Relaxed structures: P63/mmc Ti2AlN(0001) on P-3m1 CaZn2As2(0001)

13 cells of Ti2AlN(0001) on 7 of CaZn2As2(0001), with [2-750] along [5-4-10]; the film is strained by +1.9% and +1.9% in the plane and −0.9% along its normal. The learned potential PET-MAD placed the film on the substrate, for up to three pairs of terminations. DFT then relaxed up to 6 Å on each side of the interface, with the rest of the substrate held and the rest of the film rigid, and the same atoms of each slab alone.

The interface (26 Al, 56 As, 28 Ca, 26 N, 52 Ti and 56 Zn atoms), relaxed in r2SCAN+rVV10:
244
Lattice="-2.0668 10.7393 0 -8.2672 -7.1596 0 0 0 51.84" pbc="T T F"
Zn -8.267 -2.385 6.514
Zn -4.133 -2.385 6.514
Zn -6.2 1.195 6.514
Zn -2.067 1.195 6.514
Zn -8.267 4.774 6.514
Zn -4.133 4.774 6.514
Zn -2.067 8.354 6.514
As -8.27 -4.772 6.888
As -6.203 -1.192 6.888
As -2.07 -1.192 6.888
As -8.27 2.387 6.888
As -4.136 2.387 6.888
As -6.203 5.967 6.888
As -2.07 5.967 6.888
Ca -8.265 -7.155 8.828
Ca -6.198 -3.575 8.828
Ca -8.265 0.005 8.828
Ca -4.131 0.005 8.828
Ca -6.198 3.585 8.828
Ca -2.064 3.585 8.828
Ca -4.131 7.164 8.828
As -8.267 -2.386 10.629
As -4.134 -2.386 10.629
As -6.2 1.194 10.629
As -2.067 1.194 10.629
As -8.267 4.773 10.629
As -4.134 4.773 10.629
As -2.067 8.353 10.629
Zn -8.267 -4.773 11.396
Zn -6.2 -1.193 11.396
Zn -2.067 -1.193 11.396
Zn -8.267 2.387 11.396
Zn -4.134 2.387 11.396
Zn -6.2 5.966 11.396
Zn -2.067 5.966 11.396
Zn -8.267 -2.386 13.21
Zn -4.134 -2.386 13.21
Zn -6.2 1.193 13.21
Zn -2.067 1.193 13.21
Zn -8.267 4.773 13.21
Zn -4.134 4.773 13.21
Zn -2.067 8.353 13.21
As -8.267 -4.773 13.982
As -6.2 -1.193 13.982
As -2.067 -1.193 13.982
As -8.267 2.387 13.982
As -4.134 2.387 13.982
As -6.2 5.966 13.982
As -2.067 5.966 13.982
Ca -6.2 -3.58 15.784
Ca -8.267 0 15.784
Ca -4.134 0 15.784
Ca 0 0 15.784
Ca -6.2 3.58 15.784
Ca -2.067 3.58 15.784
Ca -4.134 7.16 15.784
As -8.267 -2.386 17.586
As -4.134 -2.386 17.586
As -6.2 1.193 17.586
As -2.067 1.193 17.586
As -8.267 4.773 17.586
As -4.134 4.773 17.586
As -2.067 8.353 17.586
Zn -8.267 -4.773 18.358
Zn -6.2 -1.193 18.358
Zn -2.067 -1.193 18.358
Zn -8.267 2.387 18.358
Zn -4.134 2.387 18.358
Zn -6.2 5.966 18.358
Zn -2.067 5.966 18.358
Zn -8.267 -2.386 20.173
Zn -4.134 -2.386 20.173
Zn -6.2 1.193 20.173
Zn -2.067 1.193 20.173
Zn -8.267 4.773 20.173
Zn -4.134 4.773 20.173
Zn -2.067 8.353 20.173
As -8.267 -4.773 20.945
As -6.2 -1.193 20.945
As -2.067 -1.193 20.945
As -8.267 2.387 20.945
As -4.134 2.387 20.945
As -6.2 5.966 20.945
As -2.067 5.966 20.945
Ca -6.2 -3.58 22.747
Ca -8.267 0 22.747
Ca -4.134 0 22.747
Ca 0 0 22.747
Ca -6.2 3.58 22.747
Ca -2.067 3.58 22.747
Ca -4.134 7.16 22.747
As -8.267 -2.386 24.549
As -4.134 -2.386 24.549
As -6.2 1.193 24.549
As -2.067 1.193 24.549
As -8.267 4.773 24.549
As -4.134 4.773 24.549
As -2.067 8.353 24.549
Zn -8.267 -4.773 25.321
Zn -6.2 -1.193 25.321
Zn -2.067 -1.193 25.321
Zn -8.267 2.387 25.321
Zn -4.134 2.387 25.321
Zn -6.2 5.966 25.321
Zn -2.067 5.966 25.321
Zn -8.267 -2.386 27.136
Zn -4.134 -2.386 27.136
Zn -6.2 1.193 27.136
Zn -2.067 1.193 27.136
Zn -8.267 4.773 27.136
Zn -4.134 4.773 27.136
Zn -2.067 8.353 27.136
As -8.253 -4.817 27.934
As -6.201 -1.193 27.932
As -2.035 -1.158 27.937
As -8.312 2.396 27.936
As -4.113 2.354 27.875
As -6.237 5.965 27.873
As -2.047 6 27.875
Ca -6.169 3.507 29.504
Ca -2.018 3.644 29.501
Ca -4.211 7.171 29.499
Ca -6.264 -3.568 29.754
Ca -4.116 -0.061 29.756
Ca -8.22 0.049 29.762
Ca -0.009 0.008 30.303
As -4.13 4.78 30.95
As -4.14 -2.528 31.683
As -8.351 -2.311 31.732
As -6.09 1.248 31.714
Zn -6.176 -1.196 31.966
As -6.673 -5.283 32.106
As -2.445 0.446 32.122
As -9.54 1.247 32.101
Zn -1.147 2.62 32.222
Zn -4.084 2.712 32.157
Zn -7.509 3.25 32.225
Zn -5.95 5.754 32.165
Zn -2.368 5.853 32.165
Zn -3.788 8.465 32.233
Ti -6.401 -2.952 34.037
Ti -4.583 -0.466 34.039
Ti -7.634 -0.154 34.024
Ti -4.139 4.775 34.054
Ti -5.908 2.308 34.187
Ti -1.123 4.485 34.191
Ti -5.397 7.532 34.19
Ti -8.113 -5.487 34.294
Ti -1.542 -0.689 34.301
Ti -2.804 2.031 34.275
Ti -8.979 2.597 34.299
Ti -7.195 4.985 34.274
Ti -2.43 7.307 34.277
N -6.21 -1.189 35.248
N -4.958 -3.94 35.272
N -7.938 -3.677 35.299
N -3.191 -1.443 35.301
N -9.215 -0.9 35.275
N -4.458 1.267 35.274
N -7.499 1.549 35.298
N -2.712 3.784 35.316
N -5.72 4.032 35.313
N -4 6.511 35.316
N -1.435 1.019 35.431
N -8.753 4.305 35.429
N -2.245 8.999 35.432
Ti -4.808 -2.193 36.412
Ti -7.781 -1.906 36.417
Ti -6.049 0.526 36.411
Ti -6.516 -4.643 36.48
Ti -3.068 0.276 36.483
Ti -9.049 0.797 36.481
Ti -1.27 2.785 36.507
Ti -4.306 3.038 36.453
Ti -7.307 3.285 36.51
Ti -2.561 5.506 36.454
Ti -5.572 5.785 36.451
Ti -3.857 8.263 36.508
Ti -0.009 0.004 36.557
Al -8.12 -5.415 38.69
Al -6.371 -2.936 38.69
Al -1.601 -0.733 38.69
Al -4.622 -0.458 38.69
Al -7.643 -0.182 38.69
Al -2.873 2.021 38.69
Al -5.894 2.296 38.69
Al -8.915 2.571 38.69
Al -1.125 4.499 38.69
Al -4.145 4.774 38.69
Al -7.166 5.05 38.69
Al -2.396 7.252 38.69
Al -5.417 7.528 38.69
Ti -6.531 -4.679 40.88
Ti -4.783 -2.201 40.88
Ti -7.803 -1.926 40.88
Ti -0.013 0.002 40.88
Ti -3.034 0.277 40.88
Ti -6.054 0.553 40.88
Ti -9.075 0.828 40.88
Ti -1.285 2.756 40.88
Ti -4.306 3.031 40.88
Ti -7.326 3.306 40.88
Ti -2.557 5.509 40.88
Ti -5.578 5.785 40.88
Ti -3.829 8.263 40.88
N -4.942 -3.944 42.014
N -7.962 -3.668 42.014
N -3.193 -1.465 42.014
N -6.213 -1.19 42.014
N -9.234 -0.915 42.014
N -1.444 1.013 42.014
N -4.465 1.288 42.014
N -7.485 1.564 42.014
N -2.716 3.767 42.014
N -5.737 4.042 42.014
N -8.757 4.317 42.014
N -3.988 6.52 42.014
N -2.239 8.998 42.014
Ti -8.12 -5.414 43.169
Ti -6.372 -2.936 43.169
Ti -1.602 -0.733 43.169
Ti -4.623 -0.457 43.169
Ti -7.644 -0.182 43.169
Ti -2.874 2.021 43.169
Ti -5.895 2.296 43.169
Ti -8.915 2.572 43.169
Ti -1.125 4.499 43.169
Ti -4.146 4.774 43.169
Ti -7.166 5.05 43.169
Ti -2.397 7.253 43.169
Ti -5.418 7.528 43.169
Al -6.528 -4.681 45.381
Al -4.779 -2.203 45.381
Al -7.8 -1.927 45.381
Al -0.01 0 45.381
Al -3.03 0.276 45.381
Al -6.051 0.551 45.381
Al -9.072 0.826 45.381
Al -1.282 2.754 45.381
Al -4.302 3.029 45.381
Al -7.323 3.305 45.381
Al -2.553 5.508 45.381
Al -5.574 5.783 45.381
Al -3.825 8.261 45.381

The strained slab of P63/mmc Ti2AlN(0001) alone (26 Al, 26 N and 52 Ti atoms), relaxed in r2SCAN+rVV10:
104
Lattice="-2.0668 10.7393 0 -8.2672 -7.1596 0 0 0 25.6" pbc="T T F"
Ti -8.11 -5.41 7.205
Ti -6.361 -2.931 7.205
Ti -1.591 -0.729 7.205
Ti -4.612 -0.453 7.205
Ti -7.632 -0.178 7.205
Ti -2.863 2.025 7.205
Ti -5.884 2.3 7.205
Ti -8.904 2.576 7.205
Ti -1.114 4.503 7.205
Ti -4.135 4.779 7.205
Ti -7.156 5.054 7.205
Ti -2.386 7.257 7.205
Ti -5.407 7.532 7.205
N -4.931 -3.942 8.308
N -7.951 -3.667 8.308
N -3.182 -1.464 8.308
N -6.202 -1.188 8.308
N -9.223 -0.913 8.308
N -1.433 1.015 8.308
N -4.454 1.29 8.308
N -7.474 1.565 8.308
N -2.705 3.768 8.308
N -5.725 4.044 8.308
N -8.746 4.319 8.308
N -3.977 6.522 8.308
N -2.228 9 8.308
Ti -6.521 -4.677 9.455
Ti -4.772 -2.198 9.455
Ti -7.793 -1.923 9.455
Ti -0.003 0.005 9.455
Ti -3.024 0.28 9.455
Ti -6.045 0.556 9.455
Ti -9.065 0.831 9.455
Ti -1.275 2.758 9.455
Ti -4.296 3.034 9.455
Ti -7.316 3.309 9.455
Ti -2.547 5.512 9.455
Ti -5.567 5.787 9.455
Ti -3.819 8.266 9.455
Al -8.114 -5.411 11.683
Al -6.365 -2.933 11.683
Al -1.595 -0.73 11.683
Al -4.616 -0.455 11.683
Al -7.637 -0.179 11.683
Al -2.867 2.023 11.683
Al -5.888 2.299 11.683
Al -8.909 2.574 11.683
Al -1.118 4.502 11.683
Al -4.139 4.777 11.683
Al -7.16 5.053 11.683
Al -2.39 7.255 11.683
Al -5.411 7.531 11.683
Ti -6.525 -4.676 13.873
Ti -4.777 -2.198 13.873
Ti -7.797 -1.923 13.873
Ti -0.007 0.005 13.873
Ti -3.028 0.28 13.873
Ti -6.048 0.556 13.873
Ti -9.069 0.831 13.873
Ti -1.279 2.759 13.873
Ti -4.3 3.034 13.873
Ti -7.32 3.309 13.873
Ti -2.551 5.512 13.873
Ti -5.571 5.788 13.873
Ti -3.823 8.266 13.873
N -4.936 -3.941 15.007
N -7.956 -3.665 15.007
N -3.187 -1.462 15.007
N -6.207 -1.187 15.007
N -9.228 -0.912 15.007
N -1.438 1.016 15.007
N -4.459 1.291 15.007
N -7.479 1.567 15.007
N -2.71 3.77 15.007
N -5.731 4.045 15.007
N -8.751 4.32 15.007
N -3.982 6.523 15.007
N -2.233 9.002 15.007
Ti -8.114 -5.411 16.161
Ti -6.365 -2.933 16.161
Ti -1.596 -0.73 16.161
Ti -4.617 -0.454 16.161
Ti -7.637 -0.179 16.161
Ti -2.868 2.024 16.161
Ti -5.889 2.299 16.161
Ti -8.909 2.575 16.161
Ti -1.119 4.502 16.161
Ti -4.14 4.777 16.161
Ti -7.16 5.053 16.161
Ti -2.391 7.256 16.161
Ti -5.412 7.531 16.161
Al -6.522 -4.678 18.374
Al -4.773 -2.2 18.374
Al -7.794 -1.924 18.374
Al -0.004 0.003 18.374
Al -3.024 0.279 18.374
Al -6.045 0.554 18.374
Al -9.066 0.829 18.374
Al -1.276 2.757 18.374
Al -4.296 3.032 18.374
Al -7.317 3.308 18.374
Al -2.547 5.511 18.374
Al -5.568 5.786 18.374
Al -3.819 8.264 18.374
